Relaxed point defects in KNa2As (Pmmn)

Each is one defect in a periodic cell, named by the atoms that it adds and removes. Nearby atoms may have rearranged, and its site needn't be the most stable one. Unless it was free, the lattice is the bulk crystal's, which may come from another functional.

One interstitial K atom (As24K25Na48, charge +1), relaxed in r2SCAN:
97
Lattice="0 0 14.2805 0 -13.1938 7.1403 15.1357 0 0" pbc="T T T"
As 11.353 -1.654 2.039
As 1.262 -1.64 2.046
As 6.305 -1.641 2.043
Na 3.784 -3.237 2.716
Na 8.831 -3.167 2.737
Na 13.875 -3.166 2.74
Na 8.864 -0.206 2.839
Na 13.842 -0.203 2.841
Na 3.78 -0.342 2.943
Na 1.227 -6.368 4.447
Na 6.336 -6.376 4.439
Na 11.354 -6.419 4.429
Na 1.261 -3.401 4.43
Na 6.31 -3.403 4.432
Na 11.353 -3.439 4.419
As 8.838 -4.913 5.145
As 13.867 -4.911 5.147
As 3.785 -4.88 5.203
K 3.79 -8.04 6.494
K 8.849 -8.234 6.645
K 13.857 -8.235 6.642
K 3.785 -1.625 6.727
K 8.863 -1.63 6.692
K 13.84 -1.635 6.694
K 0.831 -11.722 7.601
K 6.735 -11.721 7.601
K 11.349 -11.574 7.609
K 1.161 -4.856 7.608
K 6.406 -4.861 7.606
K 11.352 -4.933 7.623
K 3.781 -10.66 8.473
As 1.304 -8.275 9.102
As 6.264 -8.274 9.107
As 11.351 -8.25 9.138
As 11.352 -1.663 9.158
As 1.262 -1.623 9.164
As 6.304 -1.625 9.164
Na 3.783 -6.435 9.476
Na 13.877 -6.752 9.84
Na 8.824 -6.744 9.839
Na 8.875 -9.711 9.877
Na 13.826 -9.712 9.88
Na 3.784 -3.064 9.887
Na 8.832 -3.122 9.899
Na 13.871 -3.117 9.905
Na 3.786 -0.099 9.91
Na 8.839 -0.146 9.856
Na 13.86 -0.14 9.852
Na 3.786 -8.858 10.797
Na 1.187 -10.143 11.438
Na 6.383 -10.148 11.438
Na 1.267 -6.477 11.477
Na 6.3 -6.477 11.483
Na 11.354 -6.479 11.527
Na 1.265 -3.482 11.517
Na 6.304 -3.483 11.518
Na 11.349 -3.507 11.507
Na 1.248 -13.05 11.62
Na 6.328 -13.058 11.603
Na 11.353 -13.031 11.596
Na 11.349 -10.033 11.57
As 3.786 -11.462 12.233
As 3.783 -5.061 12.157
As 8.819 -4.985 12.233
As 13.885 -4.983 12.232
As 8.84 -11.535 12.268
As 13.863 -11.533 12.27
K 8.805 -8.231 13.835
K 13.9 -8.232 13.836
K 8.883 -1.728 13.802
K 13.821 -1.729 13.8
K 3.783 -1.627 13.839
K 3.785 -8.204 14.049
K 1.245 -4.976 14.717
K 6.322 -4.975 14.719
K 11.354 -4.989 14.74
K 1.264 -11.49 14.765
K 6.302 -11.493 14.759
K 11.351 -11.519 14.775
As 11.354 -8.226 16.323
As 1.279 -8.223 16.412
As 6.293 -8.224 16.41
Na 8.815 -9.728 17.045
Na 13.89 -9.728 17.046
Na 3.784 -9.746 17.137
Na 3.782 -6.731 17.138
Na 8.846 -6.734 17.065
Na 13.87 -6.738 17.071
Na 1.238 -13.056 18.665
Na 6.332 -13.055 18.669
Na 11.351 -13.081 18.663
Na 11.352 -10.07 18.668
Na 1.24 -10.045 18.79
Na 6.327 -10.047 18.787
As 8.864 -11.572 19.368
As 13.839 -11.576 19.368
As 3.784 -11.564 19.508

As in place of one Na atom (As25K24Na47, charge +3, atomic moments summing to 0.4 μB), relaxed in r2SCAN:
96
Lattice="0 0 14.2805 0 -13.1938 7.1403 15.1357 0 0" pbc="T T T"
As 6.295 -1.661 2.017
As 11.362 -1.66 2.016
As 1.261 -1.256 2.374
Na 3.87 -0.065 2.54
Na 13.787 -0.067 2.549
Na 8.828 -0.173 2.704
Na 8.829 -3.149 2.761
Na 3.796 -3.081 2.853
Na 13.86 -3.085 2.853
Na 6.309 -6.447 4.43
Na 11.35 -6.446 4.431
Na 1.263 -6.346 4.397
Na 6.314 -3.478 4.432
Na 11.342 -3.477 4.431
Na 1.261 -3.268 4.64
As 1.264 -0.03 4.583
As 8.829 -4.971 5.14
As 3.772 -4.912 5.139
As 13.887 -4.913 5.141
K 3.774 -8.19 6.641
K 13.886 -8.189 6.64
K 8.828 -8.233 6.672
K 8.834 -1.68 6.702
K 3.656 -1.631 6.703
K 14.006 -1.63 6.704
K 6.358 -11.551 7.58
K 11.3 -11.553 7.579
K 1.257 -11.453 7.627
K 6.291 -4.935 7.631
K 11.366 -4.938 7.632
K 1.261 -4.984 7.661
As 1.261 -8.207 9.12
As 6.29 -8.289 9.202
As 11.371 -8.287 9.201
As 6.295 -1.631 9.18
As 11.366 -1.633 9.177
As 1.263 -1.632 9.259
Na 3.753 -9.738 9.733
Na 13.906 -9.737 9.732
Na 8.835 -9.786 9.826
Na 8.83 -6.796 9.898
Na 3.796 -6.75 9.896
Na 13.862 -6.748 9.896
Na 3.779 -3.157 9.892
Na 8.83 -3.182 9.869
Na 13.88 -3.158 9.892
Na 3.78 -0.169 9.943
Na 8.831 -0.2 9.931
Na 13.878 -0.169 9.942
Na 1.262 -10.03 11.388
Na 6.356 -10.09 11.481
Na 11.314 -10.09 11.48
Na 1.263 -6.434 11.511
Na 6.316 -3.486 11.538
Na 11.345 -3.486 11.536
Na 6.294 -13.181 11.569
Na 11.363 -13.182 11.571
Na 6.311 -6.48 11.595
Na 11.355 -6.481 11.597
Na 1.262 -3.464 11.555
As 3.448 -11.756 12.064
As 14.215 -11.757 12.066
As 8.832 -4.98 12.247
As 8.833 -11.604 12.252
As 3.775 -4.959 12.291
As 13.887 -4.958 12.295
K 3.884 -1.673 13.744
K 13.778 -1.671 13.746
K 3.748 -8.192 13.848
K 8.833 -8.244 13.827
K 13.916 -8.192 13.849
K 8.832 -1.697 13.804
K 1.26 -11.615 14.764
K 1.262 -5.108 14.762
K 6.296 -4.963 14.782
K 11.357 -4.962 14.783
K 6.392 -11.58 14.857
K 11.264 -11.581 14.862
As 6.289 -8.275 16.315
As 11.368 -8.273 16.317
As 1.26 -8.25 16.337
Na 8.828 -6.745 17.014
Na 3.763 -9.748 17.078
Na 8.829 -9.719 17.077
Na 13.892 -9.749 17.076
Na 3.792 -6.746 17.062
Na 13.863 -6.745 17.061
Na 1.26 -13.012 18.732
Na 6.312 -13.034 18.712
Na 11.344 -13.036 18.71
Na 1.26 -10.022 18.743
Na 6.291 -10.047 18.715
Na 11.366 -10.047 18.715
As 8.828 -11.553 19.408
As 3.783 -11.557 19.473
As 13.87 -11.557 19.471

One As vacancy (As23K24Na48, charge +3), relaxed in r2SCAN:
95
Lattice="0 0 14.2805 0 -13.1938 7.1403 15.1357 0 0" pbc="T T T"
As 1.261 -1.682 2.007
As 6.3 -1.635 2.022
As 11.357 -1.636 2.019
Na 3.81 -3.153 2.749
Na 13.848 -3.154 2.748
Na 8.83 -3.146 2.709
Na 3.789 -0.184 2.724
Na 8.829 -0.174 2.748
Na 13.867 -0.186 2.724
Na 6.337 -6.375 4.311
Na 11.321 -6.376 4.311
Na 1.26 -3.476 4.337
Na 1.261 -6.467 4.404
Na 6.335 -3.4 4.407
Na 11.324 -3.399 4.407
As 8.83 -4.932 5.08
As 3.78 -4.957 5.156
As 13.879 -4.959 5.154
K 4.171 -8.249 6.403
K 13.49 -8.249 6.401
K 8.829 -8.245 6.591
K 3.813 -1.628 6.661
K 8.831 -1.628 6.658
K 13.846 -1.63 6.66
K 1.262 -11.858 7.518
K 11.275 -11.615 7.547
K 6.383 -4.878 7.549
K 1.263 -4.636 7.517
K 6.38 -11.612 7.552
K 11.273 -4.883 7.551
As 1.263 -1.612 9.144
As 6.323 -8.243 9.155
As 11.331 -8.244 9.153
As 6.299 -1.656 9.156
As 11.36 -1.657 9.157
Na 8.829 -9.783 9.845
Na 4.111 -6.563 9.841
Na 13.548 -6.568 9.844
Na 8.829 -0.153 9.838
Na 4.097 -9.907 9.856
Na 13.543 -9.922 9.851
Na 8.826 -6.706 9.85
Na 3.782 -3.104 9.856
Na 8.83 -3.125 9.899
Na 13.878 -3.106 9.854
Na 3.807 -0.136 9.901
Na 13.855 -0.145 9.9
Na 1.261 -13.076 11.507
Na 6.316 -12.999 11.51
Na 11.345 -12.997 11.508
Na 6.313 -3.498 11.5
Na 11.347 -3.498 11.5
Na 1.262 -3.41 11.514
Na 6.393 -9.996 11.678
Na 11.262 -9.995 11.685
Na 6.394 -6.512 11.685
Na 11.266 -6.513 11.684
Na 1.252 -10.126 11.877
Na 1.271 -6.359 11.873
As 3.765 -11.483 12.207
As 13.889 -11.49 12.207
As 3.775 -5.003 12.206
As 13.889 -5.008 12.205
As 8.829 -11.547 12.275
As 8.83 -4.956 12.278
K 3.818 -1.668 13.801
K 8.832 -1.674 13.795
K 13.843 -1.666 13.801
K 3.846 -8.244 13.86
K 8.83 -8.245 13.87
K 13.817 -8.243 13.859
K 1.26 -11.601 14.843
K 6.323 -11.57 14.781
K 11.336 -11.573 14.783
K 1.259 -4.891 14.838
K 6.327 -4.92 14.783
K 11.329 -4.921 14.783
As 1.261 -8.243 16.255
As 6.298 -8.244 16.295
As 11.36 -8.246 16.294
Na 3.774 -9.737 17.019
Na 8.83 -9.746 16.995
Na 13.887 -9.74 17.018
Na 8.828 -6.764 16.999
Na 13.883 -6.755 17.023
Na 3.77 -6.748 17.023
Na 1.264 -13.022 18.62
Na 6.341 -10.125 18.586
Na 11.317 -10.125 18.586
Na 6.334 -13.091 18.682
Na 11.329 -13.09 18.681
Na 1.262 -10.024 18.682
As 8.83 -11.571 19.358
As 3.78 -11.534 19.434
As 13.88 -11.536 19.432

One As vacancy (As23K24Na48, charge +2, atomic moments summing to 0.2 μB), relaxed in r2SCAN:
95
Lattice="0 0 14.2805 0 -13.1938 7.1403 15.1357 0 0" pbc="T T T"
As 1.26 -1.665 2.019
As 6.301 -1.628 2.025
As 11.355 -1.627 2.026
Na 3.806 -3.146 2.749
Na 8.829 -3.12 2.733
Na 13.85 -3.148 2.75
Na 8.826 -0.137 2.736
Na 3.782 -0.169 2.75
Na 13.873 -0.17 2.75
Na 6.335 -6.374 4.333
Na 11.323 -6.374 4.333
Na 1.261 -3.47 4.349
Na 1.262 -6.458 4.405
Na 6.319 -3.406 4.41
Na 11.336 -3.405 4.411
As 3.78 -4.953 5.144
As 13.877 -4.955 5.144
As 8.829 -4.927 5.094
K 4.082 -8.253 6.469
K 13.581 -8.252 6.468
K 8.829 -8.248 6.618
K 3.809 -1.643 6.673
K 8.831 -1.641 6.668
K 13.849 -1.647 6.672
K 1.26 -11.794 7.533
K 1.261 -4.698 7.537
K 6.348 -11.592 7.567
K 11.311 -11.592 7.568
K 6.349 -4.903 7.575
K 11.306 -4.905 7.574
As 6.312 -8.242 9.166
As 11.347 -8.243 9.164
As 6.303 -1.664 9.165
As 11.357 -1.664 9.165
As 1.262 -1.633 9.15
Na 4.007 -9.853 9.9
Na 13.649 -9.855 9.897
Na 8.829 -9.759 9.861
Na 8.83 -6.723 9.87
Na 4.002 -6.629 9.888
Na 13.655 -6.629 9.889
Na 3.783 -3.13 9.887
Na 8.831 -3.148 9.889
Na 13.876 -3.13 9.888
Na 3.795 -0.161 9.882
Na 8.83 -0.171 9.881
Na 13.864 -0.161 9.883
Na 6.318 -13.014 11.531
Na 11.337 -13.012 11.531
Na 6.319 -3.476 11.532
Na 11.342 -3.476 11.531
Na 1.262 -3.417 11.548
Na 1.261 -13.075 11.555
Na 6.374 -10.013 11.648
Na 11.283 -10.013 11.648
Na 6.369 -6.483 11.65
Na 11.292 -6.483 11.651
Na 1.26 -10.12 11.755
Na 1.261 -6.392 11.765
As 3.776 -4.979 12.246
As 13.882 -4.979 12.248
As 3.778 -11.515 12.252
As 8.829 -11.543 12.279
As 13.879 -11.516 12.251
As 8.83 -4.954 12.28
K 3.811 -1.654 13.813
K 8.831 -1.659 13.81
K 13.847 -1.653 13.813
K 3.821 -8.241 13.852
K 8.83 -8.244 13.858
K 13.838 -8.243 13.854
K 1.261 -11.574 14.817
K 6.324 -11.571 14.782
K 11.334 -11.571 14.784
K 1.26 -4.917 14.816
K 6.322 -4.926 14.782
K 11.337 -4.927 14.781
As 1.262 -8.244 16.285
As 6.302 -8.243 16.302
As 11.356 -8.243 16.301
Na 8.831 -9.752 16.998
Na 3.781 -9.747 17.013
Na 13.878 -9.748 17.013
Na 3.777 -6.753 17.026
Na 8.829 -6.761 17.001
Na 13.88 -6.754 17.026
Na 1.262 -13.023 18.626
Na 6.338 -10.099 18.615
Na 11.321 -10.098 18.616
Na 6.316 -13.078 18.684
Na 11.345 -13.078 18.685
Na 1.262 -10.028 18.684
As 8.83 -11.567 19.378
As 3.783 -11.541 19.411
As 13.877 -11.541 19.413

As in place of one Na atom (As25K24Na47, charge +4), relaxed in r2SCAN:
96
Lattice="0 0 14.2805 0 -13.1938 7.1403 15.1357 0 0" pbc="T T T"
As 6.304 -1.646 2.034
As 11.356 -1.648 2.037
As 1.263 -1.252 2.395
Na 13.794 -0.058 2.548
Na 3.867 -0.064 2.554
Na 8.832 -0.156 2.729
Na 8.831 -3.148 2.758
Na 3.791 -3.061 2.857
Na 13.869 -3.059 2.861
Na 6.319 -6.454 4.409
Na 1.261 -6.358 4.404
Na 11.349 -6.442 4.413
Na 6.315 -3.474 4.435
Na 11.345 -3.468 4.443
Na 1.265 -3.289 4.639
As 1.265 -0.014 4.613
As 8.831 -4.975 5.135
As 3.776 -4.921 5.134
As 13.887 -4.915 5.136
K 3.788 -8.168 6.662
K 8.831 -8.203 6.704
K 13.881 -8.166 6.662
K 8.835 -1.678 6.692
K 3.651 -1.623 6.685
K 14.02 -1.621 6.699
K 6.37 -11.534 7.612
K 11.281 -11.535 7.62
K 6.299 -4.942 7.633
K 11.367 -4.938 7.638
K 1.261 -11.454 7.677
K 1.265 -4.987 7.668
As 1.264 -8.172 9.149
As 6.298 -8.255 9.239
As 11.365 -8.252 9.239
As 6.295 -1.62 9.182
As 11.372 -1.62 9.186
As 1.265 -1.616 9.277
Na 3.761 -9.717 9.759
Na 13.904 -9.71 9.754
Na 8.83 -9.745 9.878
Na 8.835 -6.754 9.938
Na 3.808 -6.727 9.929
Na 13.85 -6.724 9.929
Na 3.782 -3.156 9.898
Na 8.836 -3.155 9.885
Na 13.894 -3.146 9.902
Na 8.834 -0.184 9.929
Na 3.774 -0.167 9.956
Na 13.88 -0.152 9.968
Na 1.263 -9.995 11.432
Na 6.347 -10.055 11.53
Na 11.318 -10.068 11.518
Na 1.268 -6.393 11.531
Na 11.352 -3.46 11.545
Na 6.288 -13.158 11.572
Na 11.383 -13.164 11.58
Na 6.31 -6.438 11.636
Na 11.358 -6.439 11.644
Na 6.323 -3.456 11.551
Na 1.28 -3.425 11.594
As 3.441 -11.745 12.072
As 14.221 -11.747 12.068
As 8.833 -11.589 12.28
As 3.783 -4.931 12.32
As 8.836 -4.944 12.281
As 13.894 -4.928 12.323
K 8.837 -8.23 13.835
K 8.835 -1.67 13.822
K 13.76 -1.651 13.768
K 3.909 -1.648 13.762
K 3.746 -8.188 13.851
K 13.927 -8.19 13.851
K 1.258 -11.612 14.781
K 1.266 -5.072 14.788
K 6.296 -4.936 14.804
K 11.363 -4.937 14.804
K 6.39 -11.574 14.87
K 11.274 -11.577 14.873
As 6.293 -8.269 16.309
As 11.372 -8.269 16.319
As 1.263 -8.246 16.345
Na 8.833 -6.735 17.01
Na 13.872 -6.744 17.045
Na 3.764 -9.749 17.088
Na 8.835 -9.708 17.089
Na 13.9 -9.743 17.1
Na 3.789 -6.75 17.053
Na 6.322 -13.023 18.727
Na 11.334 -13.021 18.73
Na 6.3 -10.037 18.721
Na 11.371 -10.041 18.736
Na 1.262 -13.006 18.792
Na 1.266 -10.011 18.769
As 8.83 -11.536 19.416
As 3.792 -11.545 19.491
As 13.871 -11.546 19.501

One Na vacancy (As24K24Na47, charge -1), relaxed in r2SCAN:
95
Lattice="0 0 14.2805 0 -13.1938 7.1403 15.1357 0 0" pbc="T T T"
As 1.261 -1.806 1.821
As 6.308 -1.681 2.006
As 11.352 -1.678 2.007
Na 3.809 -3.159 2.626
Na 13.851 -3.157 2.626
Na 8.83 -3.181 2.734
Na 8.828 -0.202 2.75
Na 3.223 -0.169 3.172
Na 14.429 -0.166 3.169
Na 1.261 -3.417 4.308
Na 6.295 -6.455 4.406
Na 11.365 -6.455 4.406
Na 1.265 -6.443 4.358
Na 6.281 -3.445 4.381
Na 11.378 -3.446 4.38
As 8.83 -4.96 5.119
As 3.773 -4.941 5.082
As 13.887 -4.941 5.081
K 8.829 -1.647 6.641
K 3.762 -8.303 6.677
K 8.831 -8.274 6.662
K 13.896 -8.301 6.678
K 3.723 -1.626 6.659
K 13.941 -1.624 6.66
K 1.261 -11.583 7.552
K 1.261 -4.951 7.568
K 6.292 -4.959 7.589
K 11.366 -4.957 7.589
K 6.202 -11.611 7.669
K 11.457 -11.612 7.669
As 6.307 -8.26 9.145
As 11.353 -8.261 9.145
As 1.262 -8.368 9.194
As 1.263 -1.695 9.186
As 6.31 -1.678 9.178
As 11.351 -1.678 9.178
Na 8.832 -9.796 9.808
Na 3.761 -6.78 9.855
Na 8.832 -6.776 9.872
Na 13.897 -6.779 9.855
Na 3.782 -3.161 9.892
Na 8.83 -3.192 9.861
Na 13.879 -3.16 9.891
Na 3.792 -0.164 9.856
Na 8.83 -0.207 9.912
Na 13.869 -0.163 9.856
Na 3.813 -9.753 9.995
Na 13.846 -9.754 9.994
Na 6.223 -13.015 11.423
Na 11.436 -13.014 11.425
Na 1.262 -10.521 11.5
Na 6.298 -6.471 11.533
Na 11.364 -6.472 11.532
Na 6.376 -10.024 11.592
Na 11.284 -10.028 11.592
Na 1.262 -6.57 11.575
Na 1.262 -3.508 11.578
Na 6.303 -3.48 11.561
Na 11.358 -3.479 11.56
As 8.829 -11.587 12.214
As 3.785 -5.002 12.245
As 13.875 -5.002 12.245
As 8.831 -4.984 12.257
As 3.903 -11.477 12.401
As 13.757 -11.479 12.403
K 3.758 -8.296 13.793
K 8.833 -8.266 13.827
K 13.902 -8.297 13.794
K 8.831 -1.661 13.821
K 3.809 -1.605 13.856
K 13.851 -1.606 13.854
K 1.262 -11.688 14.615
K 6.367 -11.598 14.747
K 11.292 -11.599 14.746
K 1.26 -4.989 14.729
K 6.305 -4.981 14.746
K 11.353 -4.982 14.747
As 1.262 -8.274 16.291
As 6.316 -8.268 16.319
As 11.343 -8.268 16.319
Na 3.792 -9.801 16.955
Na 8.83 -9.758 17.048
Na 13.868 -9.802 16.955
Na 3.783 -6.791 17.007
Na 8.829 -6.754 17.015
Na 13.875 -6.791 17.008
Na 1.261 -10.085 18.63
Na 1.265 -13.101 18.679
Na 6.306 -13.069 18.702
Na 11.355 -13.067 18.699
Na 6.298 -10.081 18.705
Na 11.361 -10.081 18.704
As 3.781 -11.57 19.36
As 8.83 -11.579 19.425
As 13.879 -11.571 19.36
